Relaxed point defects in CuAlTe2 (I-42d)

Each is one defect in a periodic cell, named by the atoms that it adds and removes. Nearby atoms may have rearranged, and its site needn't be the most stable one. Unless it was free, the lattice is the bulk crystal's, which may come from another functional.

One Cu vacancy (Al16Cu15Te32), relaxed in r2SCAN+rVV10:
63
Lattice="-12.0301 0 0 0 -12.0301 0 18.0452 18.0452 11.9512" pbc="T T T"
Al -9.051 -9.047 0.041
Cu -6.015 -6.015 0
Cu 0 -6.015 0
Al -2.979 -2.983 0.041
Cu -6.015 0 0
Te -1.406 -1.427 1.417
Te 1.406 1.427 1.417
Te -7.462 -7.516 1.494
Te -1.444 -7.533 1.491
Te -4.568 -4.514 1.494
Te 1.444 -4.497 1.491
Te -7.467 -1.507 1.492
Te -4.563 1.507 1.492
Cu -0.037 -2.962 2.947
Cu 0.037 2.962 2.947
Al -2.998 -6.017 2.982
Al 2.998 -6.013 2.982
Cu -6.021 -3.01 2.986
Al -2.991 -0.044 2.953
Al 2.991 0.044 2.953
Cu -6.009 3.01 2.986
Te 4.506 -4.457 4.486
Te -1.495 -4.442 4.472
Te -4.514 -1.567 4.482
Te 1.508 -1.554 4.462
Te -1.508 1.554 4.462
Te 4.514 1.567 4.482
Te 1.495 4.442 4.472
Te -4.506 4.457 4.486
Cu 2.996 -3.001 5.972
Al 0 0 5.96
Al 6.015 0 5.976
Cu -2.996 3.001 5.972
Cu 3.014 3.019 5.979
Al 0 6.015 5.976
Al 6.015 6.015 5.991
Cu 9.017 9.011 5.979
Te 1.558 1.509 7.465
Te 7.582 1.501 7.469
Te 4.461 4.507 7.489
Te 10.457 4.52 7.479
Te 1.573 7.51 7.479
Te 7.569 7.523 7.489
Te 4.448 10.529 7.469
Te 10.473 10.521 7.465
Al 6.059 3.024 8.998
Al 12.032 3.017 8.969
Cu 8.977 5.978 9.004
Cu 3.053 6.052 9.004
Al 5.971 9.006 8.998
Al 12.028 9.013 8.969
Cu 3.005 12.036 8.965
Cu 9.026 12.024 8.965
Te 7.442 4.609 10.534
Te 13.549 4.571 10.46
Te 4.588 7.421 10.534
Te 10.512 7.459 10.46
Te 7.523 10.578 10.459
Te 13.531 10.583 10.457
Te 4.508 13.482 10.459
Te 10.529 13.477 10.457
Al 15.062 8.995 11.91
Al 8.998 15.066 11.91
